Relaxed structures: amorphous SiO2/HfO2 with an oxide layer of 50% In and 50% W

Each slab has the added oxide between SiO2 below and HfO2 above. Learned potentials melted, quenched and relaxed it. DFT then relaxed only its middle, for up to 12 steps.

A slab (Hf24In4O114Si24W4), relaxed in r2SCAN:
170
Lattice="10.5 0 0 0 10.5 0 0 0 30" pbc="T T F"
O 8.274 3.358 5.35
O 6.327 1.685 5.431
O 5.627 4.313 5.665
O 10.084 5.055 5.759
O 4.597 10.316 5.791
O 1.891 0.118 5.89
Si 6.782 3.162 5.921
O 0.167 2.249 6.064
Si 9.652 3.538 6.205
O 1.067 7.062 6.212
O 9.02 7.674 6.231
O 9.786 10.264 6.191
O 7.184 9.766 6.293
Si 5.993 0.391 6.359
O 3.271 8.268 6.431
O 3.303 5.57 6.506
Si 3.222 9.884 6.511
Si 0.534 0.724 6.593
Si 10.114 6.482 6.569
Si 8.67 9.215 6.721
Si 4.653 4.762 6.931
Si 2.508 6.942 6.923
O 6.888 3.154 7.55
O 4.352 3.371 7.767
O 9.363 3.619 7.789
O 5.704 0.952 7.883
O 5.41 5.811 7.896
O 3.261 10.345 8.063
O 0.81 0.624 8.223
O 9.987 6.098 8.161
O 8.748 9.251 8.343
Si 5.638 2.513 8.356
O 2.224 7.022 8.516
Si 9.175 4.836 8.827
O 6.569 7.898 8.841
Si 2.168 0.381 9.113
O 7.698 5.417 9.091
Si 6.348 6.304 9.096
Si 7.813 8.781 9.572
O 5.711 2.949 9.925
Si 1.875 7.847 9.864
O 1.783 9.464 9.894
O 2.804 1.494 10.033
O 9.799 4.445 10.239
O 7.378 10.188 10.283
O 5.498 5.68 10.363
O 0.569 7.202 10.525
O 8.761 2.108 10.627
O 8.581 7.827 10.662
O 3.414 3.929 10.787
Si 5.033 4.175 10.833
O 3.092 7.467 10.906
Si 2.56 2.591 11.235
O 0.938 2.724 11.181
Si 9.889 3.153 11.199
Si 7.972 0.835 11.275
Si 9.878 7.398 11.581
O 9.201 0.19 12.122
O 6.778 1.272 12.282
O 5.521 4.094 12.364
O 5.493 7.661 12.441
O 9.751 6.102 12.538
O 3.102 2.123 12.642
W 3.697 7.945 12.559
O 9.529 3.569 12.732
O 10.332 8.529 12.666
O 3.34 9.642 12.866
O 7.753 8.511 13.216
Si 10.087 4.873 13.54
Si 6.563 7.525 13.721
W 9.272 9.694 13.7
Si 6.095 4.456 13.829
O 6.897 5.911 13.752
O 2.99 6.986 13.772
Si 6.782 1.469 13.909
O 1.077 4.685 14.097
In 3.344 0.829 14.159
O 6.939 3.074 14.228
O 8.062 0.55 14.388
O 5.448 0.85 14.648
O 0.152 10.243 14.668
O 9.204 5.076 14.94
O 4.985 4.665 14.968
O 5.758 8.104 14.981
O 8.979 8.428 15.25
O 1.949 1.669 15.437
In 1.728 3.654 15.727
O 3.256 9.873 15.824
In 5.227 9.673 16.228
In 1.401 10.464 16.575
O 10.281 3.427 16.73
O 7.191 4.669 16.695
W 8.984 4.775 16.736
O 7.245 10.228 16.777
W 8.403 8.89 16.865
O 3.361 3.837 16.991
Hf 5.082 4.88 16.968
O 7.277 7.499 17.091
O 10.213 9.282 17.344
O 9.605 6.29 17.441
O 4.842 6.569 18.027
O 1.491 1.146 18.352
O 5.374 3.68 18.508
O 8.717 3.846 18.543
O 1.702 6.488 18.477
O 4.997 9.066 18.489
O 5.167 1.271 18.645
O 1.815 8.997 18.648
O 8.651 1.265 18.668
O 1.558 3.675 18.751
Hf 3.479 2.679 18.916
Hf 0.137 7.719 18.862
O 8.463 8.666 18.878
Hf 10.424 2.447 18.953
Hf 6.546 7.642 19.004
Hf 6.905 2.361 19.093
Hf 3.329 7.579 19.052
O 7.193 6.077 19.815
Hf 1.703 5.081 20.22
O 10.294 6.183 20.171
Hf 8.685 10.337 20.225
Hf 1.68 10.36 20.194
Hf 5.055 10.365 20.181
O 3.307 1.027 20.266
Hf 8.657 4.936 20.328
O 6.898 0.833 20.445
O 10.428 0.946 20.405
O 3.215 6.345 20.498
O 3.256 3.645 20.592
O 6.664 8.841 20.625
O 10.447 8.911 20.551
O 3.422 8.992 20.635
O 7.2 3.459 20.672
O 10.348 3.602 20.655
O 1.627 4.807 22.326
O 5.129 4.811 22.327
O 8.62 4.812 22.328
O 1.627 10.056 22.321
O 5.128 10.06 22.322
O 8.619 10.06 22.322
O 1.631 2.281 22.516
O 5.132 2.283 22.522
O 8.63 2.284 22.52
O 1.63 7.53 22.518
O 5.13 7.532 22.522
O 8.629 7.533 22.52
Hf 3.381 3.396 22.808
Hf 6.88 3.401 22.811
Hf 10.381 3.396 22.808
Hf 3.382 8.645 22.805
Hf 6.879 8.65 22.808
Hf 10.38 8.645 22.804
Hf 1.63 0.809 23.904
Hf 5.131 0.81 23.907
Hf 8.629 0.811 23.906
Hf 1.63 6.059 23.908
Hf 5.131 6.061 23.912
Hf 8.629 6.062 23.911
O 3.38 1.956 24.334
O 6.881 1.958 24.334
O 10.382 1.956 24.333
O 3.38 4.765 24.281
O 6.878 4.767 24.289
O 10.379 4.766 24.279
O 3.379 7.208 24.335
O 6.881 7.209 24.336
O 10.381 7.208 24.334
O 3.379 10.015 24.276
O 6.878 10.017 24.284
O 10.378 10.015 24.273

A slab (Hf24In4O114Si24W4), relaxed in r2SCAN:
170
Lattice="10.5 0 0 0 10.5 0 0 0 30" pbc="T T F"
O 10.432 10.447 5.057
O 2.629 0.649 5.158
O 0.204 5.222 5.155
O 7.85 9.579 5.18
O 0.784 2.546 5.335
O 2.8 4.302 5.274
O 8.093 5.905 5.346
O 5.471 4.987 5.386
O 6.049 7.687 5.539
O 9.876 7.841 5.508
Si 1.084 0.961 5.638
O 5.212 10.276 5.554
Si 1.238 4.073 5.736
Si 9.383 9.387 5.75
O 4.524 2.376 5.87
Si 6.55 6.152 5.853
Si 9.622 6.257 5.855
Si 6.425 9.243 5.938
Si 4.026 0.804 6.026
Si 4.257 4.004 5.97
O 1.032 0.646 7.226
O 1.184 4.244 7.348
O 6.723 6.075 7.447
O 9.28 9.691 7.355
O 4.113 4.438 7.527
O 9.85 6.064 7.474
O 6.734 9.429 7.54
O 3.598 0.367 7.56
Si 2.177 0.593 8.348
Si 8.024 10.09 8.304
O 7.815 1.216 8.394
Si 0.467 5.274 8.368
O 5.628 2.714 8.674
Si 4.794 4.063 8.939
O 1.429 6.509 8.885
Si 6.729 6.299 9.055
O 2.286 1.979 9.157
Si 6.848 1.995 9.402
O 1.828 10.005 9.482
O 5.812 5.1 9.589
O 0.133 4.425 9.72
O 8.213 6.185 9.712
O 7.922 9.428 9.729
O 6.121 7.609 9.809
O 3.76 6.981 9.951
O 3.76 3.809 10.138
O 7.782 3.053 10.163
Si 2.205 6.734 10.292
O 6.175 0.961 10.421
Si 2.888 2.536 10.536
O 10.166 9.098 10.641
Si 4.835 7.87 10.752
Si 1.202 9.467 10.885
O 4.547 9.467 10.855
Si 8.655 9.169 11.114
O 1.976 5.474 11.236
O 1.905 8.064 11.171
Si 8.515 6.249 11.313
Si 5.017 0.411 11.385
O 3.753 1.433 11.373
Si 0.603 4.549 11.372
O 1.646 3.028 11.471
Si 8.142 3.432 11.672
O 10.066 5.942 11.662
O 8.178 7.773 11.806
O 9.768 3.274 11.88
O 7.674 4.968 11.951
O 8.381 10.472 12.034
O 1.237 10.453 12.174
O 4.896 7.428 12.349
O 7.424 2.409 12.685
O 5.805 0.321 12.826
In 0.56 1.821 12.764
Si 7.363 0.805 13.012
O 0.796 4.6 13.279
O 0.684 7.75 13.613
O 8.798 6.093 13.944
W 0.078 6.116 14.008
O 3.379 9.089 14.087
W 4.3 7.509 14.15
O 3.14 6.274 14.259
O 8.049 0.615 14.423
O 1.164 1.219 14.571
In 1.315 9.538 14.639
O 5.963 6.82 14.8
In 7.317 5.096 15.078
O 5.692 3.789 15.322
O 8.769 3.641 15.628
O 0.225 6.077 15.779
O 10 9.117 15.75
O 6.365 9.595 15.835
O 3.838 1.766 16.035
O 4.272 8.029 16.202
Hf 8.361 10.388 16.209
In 4.471 10.336 16.343
Hf 1.725 1.854 16.456
O 2.575 3.697 16.506
O 7.98 6.446 16.532
O 2.259 10.25 16.535
O 9.922 1.308 16.573
W 4.453 3.652 16.655
Hf 6.426 7.745 16.706
O 7.446 1.525 17.126
O 4.518 5.441 17.064
Hf 9.789 7.512 17.078
W 8.965 2.85 17.224
O 1.492 7.819 17.38
O 8.064 8.736 17.443
O 0.062 3.441 17.937
Hf 3.291 7.005 17.863
O 5.188 2.932 18.098
O 7.843 3.96 18.192
O 5.182 0.159 18.365
O 1.438 1.234 18.352
O 5.53 7.604 18.54
Hf 1.552 9.669 18.525
O 2.409 5.506 18.69
O 10.148 8.945 18.744
O 9.7 6.259 18.813
O 8.857 1.564 19.136
Hf 6.719 1.656 19.115
O 3.248 8.736 19.14
Hf 0.773 5.067 19.649
Hf 5.183 9.164 19.692
Hf 0.193 1.873 19.91
Hf 7.907 4.674 20.172
Hf 9.676 7.774 20.248
O 9.59 3.814 20.282
O 6.726 10.478 20.337
O 1.568 3.328 20.373
O 1.016 6.988 20.406
O 1.125 10.474 20.423
O 6.814 3.112 20.468
O 7.911 6.824 20.695
O 5.273 8.776 21.731
O 0.068 1.665 22.033
O 0.171 5.262 22.027
O 5.359 5.557 22.008
O 10.473 8.591 22.014
O 2.62 8.703 22.127
O 5.431 1.738 22.184
O 2.697 5.241 22.186
O 2.637 1.585 22.272
Hf 1.797 3.449 22.413
Hf 1.59 6.904 22.432
Hf 6.623 10.398 22.419
O 7.892 4.942 22.476
Hf 1.508 10.4 22.496
Hf 6.833 6.768 22.603
O 7.868 8.794 22.647
O 7.942 1.31 23.072
Hf 4.107 8.676 23.541
Hf 6.744 3.247 23.562
Hf 9.471 5.127 23.66
Hf 4.226 5.377 23.695
Hf 9.529 8.469 23.698
Hf 4.159 1.49 23.793
Hf 9.704 1.79 23.793
O 0.467 3.453 23.939
O 3.383 3.454 23.864
O 0.277 6.879 24.002
O 2.963 6.994 24.03
O 5.455 7.206 23.977
O 5.402 10.213 23.989
O 8.337 6.819 24.12
O 2.852 10.336 24.102
O 10.375 10.364 24.145
O 8.554 3.399 24.502
O 5.915 4.732 24.481
O 5.684 2.18 24.801

A slab (Hf24In4O114Si24W4), relaxed in r2SCAN:
170
Lattice="10.5 0 0 0 10.5 0 0 0 30" pbc="T T F"
O 8.019 7.15 5.219
O 6.321 9.27 5.324
O 5.318 6.712 5.471
O 4.869 4.063 5.612
O 8.17 0.663 5.674
O 5.598 1.404 5.846
Si 6.573 7.713 5.797
O 0.346 6.641 5.866
O 3.066 2.214 6.024
Si 6.651 0.181 6.111
O 2.818 5.676 6.117
Si 4.449 5.534 6.211
O 0.367 1.914 6.262
Si 4.62 2.615 6.344
Si 9.285 6.987 6.257
O 8.524 3.012 6.443
Si 9.27 1.555 6.539
O 1.88 10.378 6.589
Si 1.857 1.486 6.821
Si 1.638 6.504 6.868
O 9.398 8.479 6.91
O 8.886 5.684 7.14
O 2.342 7.92 7.188
O 6.735 7.722 7.417
Si 8.494 4.187 7.556
O 6.513 10.289 7.709
O 4.791 5.529 7.807
Si 1.972 9.331 7.823
O 9.37 0.597 7.862
O 4.869 2.918 7.945
Si 9.541 9.507 8.166
O 7.057 4.287 8.256
O 1.124 5.967 8.334
O 2.27 1.735 8.409
Si 6.81 8.898 8.527
O 9.59 3.572 8.584
Si 5.484 4.293 8.601
O 0.569 9.319 8.659
O 3.149 9.835 8.815
O 8.322 9.046 9.149
Si 2.964 0.806 9.569
O 5.731 8.593 9.681
Si 1.08 5.898 9.922
Si 9.607 3.705 10.207
O 5.514 4.175 10.204
O 4.383 1.146 10.266
O 2.388 5.018 10.377
O 10.244 5.178 10.489
O 1.198 7.369 10.578
O 8.105 3.535 10.727
O 1.962 0.991 10.826
O 10.474 2.589 10.963
Si 5.122 8.54 11.182
Si 6.614 3.605 11.299
O 3.513 8.362 11.319
Si 4.998 1.004 11.79
Si 1.225 2.031 11.819
O 6.184 2.136 11.819
O 5.702 7.159 11.836
Si 2.094 7.783 11.866
O 5.549 9.945 11.898
Si 2.706 4.835 11.953
O 2.001 3.411 12.388
O 4.248 4.79 12.376
O 6.716 4.759 12.457
O 2.34 6.316 12.629
Si 5.495 5.792 12.679
O 1.387 8.932 12.727
O 3.952 1.267 12.982
O 0.776 1.092 13.06
Si 0.704 10.068 13.675
O 9.705 9.706 14.086
O 0.347 6.109 14.195
O 5.349 6.3 14.213
O 7.815 7.218 14.815
In 3.897 1.868 14.91
O 1.638 10.124 15.028
O 6.115 1.862 15.11
O 7.936 4.024 15.204
In 1.891 5.316 15.192
O 3.531 3.89 15.275
In 9.271 5.635 15.322
W 6.085 7.404 15.542
O 4.722 8.583 15.657
In 8.978 8.851 15.765
W 7.213 2.732 16.228
O 0.345 4.453 16.39
O 6.976 9.028 16.401
O 3.661 0.499 16.487
O 3.064 6.13 16.718
O 1.185 1.7 16.793
O 8.797 2.139 16.932
O 5.935 6.287 16.853
O 9.573 7.136 16.863
W 1.511 10.36 16.891
O 10.304 9.928 17.005
Hf 4.334 4.58 17.122
Hf 5.233 9.948 17.226
O 6.256 3.798 17.273
O 2.171 8.699 17.438
O 6.463 1.221 17.616
Hf 10.46 3.075 17.67
O 3.444 3.065 17.907
Hf 3.104 7.222 18.543
O 4.771 8.459 18.511
O 9.31 4.66 18.666
Hf 10.011 6.663 18.716
O 1.766 0.309 18.863
O 4.333 5.544 18.929
O 4.768 0.364 19.114
O 1.409 6.011 19.078
O 7.83 10.388 19.326
Hf 3.144 1.822 19.421
O 1.035 2.99 19.361
W 6.7 1.406 19.528
O 5.283 2.73 19.78
O 10.379 8.379 19.779
O 7.862 2.728 19.908
O 8.349 6.847 19.856
O 2.874 8.343 20.293
Hf 8.279 4.819 20.455
Hf 1.436 4.543 20.604
Hf 4.653 4.473 20.646
Hf 8.383 8.962 20.632
Hf 4.703 9.369 20.56
Hf 1.244 9.708 20.56
O 6.459 8.527 20.837
O 3.019 3.187 20.852
O 9.977 0.006 21.133
O 3.02 0.346 21.1
O 6.235 0.622 21.12
O 6.449 5.297 21.082
O 10.1 5.346 21.126
O 3.037 5.657 21.169
O 1.251 4.336 22.747
O 4.747 4.337 22.75
O 8.256 4.339 22.749
O 1.246 9.587 22.742
O 4.756 9.588 22.743
O 8.251 9.589 22.742
O 1.255 1.615 22.93
O 4.749 1.616 22.935
O 8.252 1.615 22.935
O 1.252 6.861 22.94
O 4.751 6.863 22.937
O 8.249 6.864 22.938
Hf 3.001 0.497 23.221
Hf 6.501 0.498 23.223
Hf 10.003 0.496 23.222
Hf 3.001 5.744 23.232
Hf 6.5 5.747 23.229
Hf 10.001 5.745 23.232
Hf 1.254 3.08 24.328
Hf 4.75 3.08 24.33
Hf 8.254 3.08 24.328
Hf 1.251 8.331 24.326
Hf 4.752 8.332 24.326
Hf 8.251 8.335 24.327
O 10.005 1.931 24.749
O 2.997 4.371 24.706
O 6.501 4.374 24.7
O 10.006 4.373 24.706
O 2.999 9.621 24.689
O 6.503 9.627 24.698
O 10 9.625 24.697
O 3.001 1.927 24.755
O 6.501 1.934 24.751
O 3.003 7.181 24.758
O 6.5 7.184 24.755
O 9.999 7.183 24.755

A slab (Hf24In4O114Si24W4), relaxed in r2SCAN:
170
Lattice="10.5 0 0 0 10.5 0 0 0 30" pbc="T T F"
O 5.676 0.878 5.165
O 5.989 3.707 5.297
O 4.788 8.552 5.38
O 7.83 5.786 5.572
O 5.156 6.067 5.927
Si 5.959 2.256 6.047
O -0.001 6.681 6.019
Si 5.198 10.013 5.984
Si 6.423 5.077 6.073
O 2.629 6.923 6.059
Si 4.192 7.309 6.287
O 2.158 2.069 6.441
O 1.403 4.589 6.436
Si 8.938 6.659 6.427
O 8.448 8.192 6.42
O 8.978 0.225 6.655
O 7.445 2.252 6.67
O 3.774 10.405 6.653
Si 1.363 6.176 6.759
O 10.113 2.678 6.963
O 6.44 9.789 7.005
O 4.737 2.256 7.147
Si 1.163 3.161 7.123
Si 3.377 1.341 7.237
Si 8.029 9.513 7.213
Si 8.837 1.728 7.267
O 6.666 4.734 7.667
O 8.926 6.031 7.938
O 4.245 7.67 7.884
O 1.363 6.406 8.387
O 6.693 7.176 8.508
Si 7.486 5.762 8.621
O 2.813 1.052 8.734
O 1.645 3.34 8.678
O 8.263 9.516 8.823
O 8.643 1.626 8.875
Si 5.213 7.354 9.125
Si 2.479 2.331 9.689
Si 8.245 0.343 9.764
Si 0.999 6.881 9.887
O 7.818 4.982 9.965
O 0.531 8.458 9.959
O 3.827 3.152 10.131
O 4.765 6.11 10.057
O 5.153 8.671 10.104
O 6.813 0.722 10.461
O 10.348 6.05 10.672
O 2.335 6.672 10.769
O 9.354 0.003 10.863
O 1.777 1.653 10.98
Si 10.27 9.211 11.206
Si 3.749 6.225 11.359
O 3.286 10.016 11.449
Si 4.667 3.529 11.477
Si 7.706 4.488 11.492
O 6.127 4.193 11.601
Si 4.502 8.984 11.556
Si 6.14 0.885 11.908
O 9.338 8.115 11.948
O 8.448 3.108 11.958
Si 2.073 0.445 12.068
O 4.992 2.007 12.061
O 3.773 4.775 12.1
Si 9.741 6.525 12.131
O 4.234 7.531 12.248
O 0.866 9.843 12.201
O 8.359 5.685 12.364
O 5.613 9.888 12.432
O 7.299 1.048 13.057
O 0.344 6.382 13.265
Si 8.433 2.275 13.377
O 2.285 1.036 13.517
O 9.785 1.652 13.848
O 7.605 3.161 14.485
In 6.44 10.206 14.611
In 0.814 0.734 14.914
O 7.115 5.72 14.92
O 4.809 0.886 15.049
In 0.716 7.402 14.96
O 9.065 7.749 15.002
O 6.245 8.256 15.181
O 9.709 4.446 15.553
O 2.314 6.183 15.579
O 1.239 9.265 15.558
O 7.605 0.559 15.949
W 8.052 4.353 15.89
W 7.628 7.311 15.894
O 2.374 1.335 16.411
W 4.092 1.142 16.663
O 10.318 0.675 16.779
O 7.947 5.845 17.119
O 7.753 3.161 17.335
W 2.145 5.886 17.332
O 4.687 2.628 17.423
O 1.095 4.411 17.436
O 3.848 5.176 17.426
O 0.713 7.259 17.356
O 7.925 8.373 17.38
Hf 8.546 1.118 17.505
O 4.462 10.173 17.649
In 0.71 9.392 17.661
O 2.923 7.342 18.626
O 6.972 0.431 18.853
O 9.451 2.328 19.038
O 9.463 10.087 18.966
Hf 4.221 4.003 19.073
O 6.085 5.161 19.131
O 2.188 10.069 19.069
O 9.465 4.857 19.319
O 5.838 8.169 19.288
Hf 3.94 8.907 19.267
Hf 7.686 8.996 19.273
O 2.327 5.036 19.366
O 2.752 2.537 19.495
Hf 0.71 3.685 19.461
Hf 7.67 3.746 19.568
O 5.699 2.767 19.845
O 0.661 7.401 20.509
O 7.95 7.421 20.481
Hf 2.271 0.897 20.616
Hf 5.928 6.451 20.631
Hf 9.54 0.934 20.662
Hf 6.204 1.066 20.658
Hf 9.588 6.262 20.744
Hf 2.412 6.478 20.725
O 4.269 0.031 20.814
O 0.661 2.187 20.835
O 7.867 2.235 20.968
O 4.279 5.052 21.029
O 4.055 7.674 20.954
O 7.742 10.125 21.143
O 0.709 4.881 21.199
O 7.64 4.996 21.182
O 0.661 10.245 21.221
O 2.471 0.869 22.793
O 5.97 0.873 22.793
O 9.463 0.874 22.794
O 2.472 6.119 22.792
O 5.969 6.122 22.791
O 9.463 6.123 22.792
O 2.475 3.593 22.984
O 5.976 3.596 22.989
O 9.475 3.597 22.989
O 2.476 8.844 22.985
O 5.976 8.846 22.99
O 9.474 8.848 22.989
Hf 0.725 4.71 23.276
Hf 4.225 4.711 23.276
Hf 7.724 4.713 23.279
Hf 0.726 9.96 23.277
Hf 4.226 9.96 23.277
Hf 7.724 9.963 23.281
Hf 2.475 2.124 24.376
Hf 5.975 2.125 24.379
Hf 9.474 2.127 24.378
Hf 2.476 7.373 24.375
Hf 5.975 7.373 24.378
Hf 9.474 7.376 24.377
O 0.722 0.831 24.746
O 4.226 0.83 24.749
O 0.722 6.08 24.744
O 4.225 6.079 24.748
O 7.72 0.834 24.753
O 0.728 3.272 24.802
O 4.223 3.272 24.803
O 7.726 3.275 24.805
O 7.72 6.083 24.751
O 0.728 8.521 24.802
O 4.224 8.521 24.803
O 7.726 8.524 24.805

A slab (Hf24In4O114Si24W4), relaxed in r2SCAN:
170
Lattice="10.5 0 0 0 10.5 0 0 0 30" pbc="T T F"
O 1.223 1.496 5.347
O 0.797 4.043 5.34
O 8.543 4.627 5.316
O 10.306 6.548 5.338
O 3.434 2.932 5.631
O 5.775 4.204 5.577
O 0.224 9.252 5.676
Si 10.056 5 5.82
Si 1.808 2.898 5.956
Si 1.114 0.074 6.128
Si 7.151 4.893 6.14
O 6.842 6.506 6.172
O 2.092 7.518 6.168
Si 0.482 7.724 6.22
O 2.669 10.062 6.181
Si 4.738 3.371 6.534
O 4.549 8.046 6.478
Si 3.081 8.616 6.816
Si 5.918 7.465 7.109
O 5.706 2.26 7.304
O 0.391 0.531 7.496
O 10.038 4.964 7.451
O 1.788 3.089 7.593
O 7.397 4.171 7.587
O 6.677 8.809 7.591
O 8.363 1.619 7.681
O 4.088 4.281 7.73
O 0.072 7.45 7.795
Si 7.131 2.637 8.071
Si 9.507 0.617 8.304
O 5.611 6.534 8.401
O 2.691 8.867 8.381
O 8.942 9.605 8.409
Si 2.647 4.184 8.466
O 1.87 5.605 8.455
Si 0.286 5.98 8.476
Si 7.537 9.067 8.936
O 4.403 0.386 9.469
O 6.604 2.358 9.598
Si 3.627 9.425 9.637
O 9.834 1.083 9.826
O 6.93 10.308 9.754
O 10.035 5.907 9.876
Si 5.866 7.179 9.863
O 7.405 7.754 9.863
O 2.578 3.635 10.015
O 4.818 8.396 10.005
Si 5.847 0.939 10.069
O 2.676 9.422 10.922
O 5.669 6.153 11.032
Si 10.242 1.327 11.368
O 0.318 2.846 11.38
Si 1.728 3.693 11.437
Si 10.447 6.089 11.42
O 5.743 1.186 11.654
O 1.291 5.245 11.664
O 0.323 7.632 11.723
O 0.928 0.417 11.947
O 8.944 0.919 12.321
O 9.224 5.671 12.349
Si 2.283 10.15 12.311
In 6.621 2.75 12.6
O 5.214 4.243 12.602
Si 5.494 5.846 12.605
O 2.571 3.304 12.736
O 7.09 9.501 12.92
O 3.473 0.438 12.971
Si 0.437 8.145 13.245
O 4.173 6.486 13.302
O 6.872 6.205 13.371
O 1.835 9.003 13.44
In 5.277 10.215 13.41
Si 8.481 10.18 13.366
O 9.655 9.059 13.527
O 7.995 3.773 13.637
Si 8.242 5.361 13.595
In 3.411 4.649 13.946
O 5.903 1.616 14.279
O 0.83 6.981 14.307
O 8.289 0.29 14.841
O 1.222 2.022 14.846
O 8.895 5.93 14.976
O 4.231 9.018 15.082
O 5.027 4.064 15.242
Hf 2.556 7.731 15.437
O 3.06 5.84 15.832
W 5.595 2.507 15.878
O 4.262 1.362 16.254
O 0.713 4.799 16.32
W 10.22 6.253 16.273
W 1.233 1.526 16.471
O 2.103 10.443 16.502
O 7.221 2.238 16.567
O 0.908 7.623 16.638
Hf 8.215 0.366 16.775
Hf 4.256 9.933 16.85
O 9.998 1.406 16.955
O 9.184 9.243 17.272
O 6.237 9.858 17.308
O 2.166 2.784 17.427
O 3.185 8.331 17.5
Hf 2.655 4.73 17.572
O 5.163 3.255 17.705
O 9.323 6.275 17.736
O 6.904 5.435 18.69
O 1.415 5.455 18.773
O 4.165 5.162 18.929
O 0.855 0.018 19.042
O 8.01 0.336 18.992
O 4.146 10.37 18.992
W 5.937 3.997 19.173
Hf 9.578 9.306 19.177
Hf 2.338 9.069 19.318
O 7.405 2.961 19.39
Hf 6.284 9.41 19.358
O 0.485 7.99 19.614
O 7.934 8.271 19.835
O 5.267 7.855 19.878
O 2.48 2.302 20.286
In 7.852 6.278 20.39
O 5.134 2.885 20.463
Hf 0.959 6.21 20.529
Hf 4.089 1.235 20.607
Hf 0.846 1.313 20.636
Hf 8.113 1.509 20.638
O 9.782 2.484 20.567
Hf 4.23 6.31 20.61
O 2.674 7.597 20.564
O 6.104 0.157 20.95
O 6.034 5.221 21.011
O 9.631 5.467 21.014
O 2.522 10.31 21.077
O 9.552 10.43 21.055
O 2.575 5.153 21.175
O 0.81 1.137 22.719
O 4.316 1.133 22.713
O 7.821 1.134 22.714
O 0.82 6.389 22.727
O 4.326 6.388 22.719
O 7.82 6.387 22.723
O 0.817 3.863 22.917
O 4.32 3.86 22.904
O 7.819 3.859 22.913
O 0.815 9.109 22.919
O 4.316 9.108 22.913
O 7.82 9.106 22.915
Hf 2.571 4.979 23.203
Hf 6.07 4.978 23.201
Hf 9.567 4.979 23.209
Hf 2.566 10.226 23.202
Hf 6.068 10.222 23.196
Hf 9.566 10.226 23.203
Hf 0.816 2.39 24.303
Hf 4.318 2.391 24.295
Hf 7.817 2.386 24.3
Hf 0.817 7.642 24.313
Hf 4.319 7.639 24.306
Hf 7.818 7.639 24.309
O 2.566 1.099 24.67
O 6.069 1.095 24.665
O 9.564 1.095 24.676
O 2.571 3.539 24.725
O 6.065 3.536 24.726
O 9.565 3.538 24.733
O 2.576 6.347 24.678
O 6.069 6.344 24.679
O 9.567 6.346 24.685
O 2.567 8.79 24.733
O 6.067 8.788 24.729
O 9.565 8.79 24.737
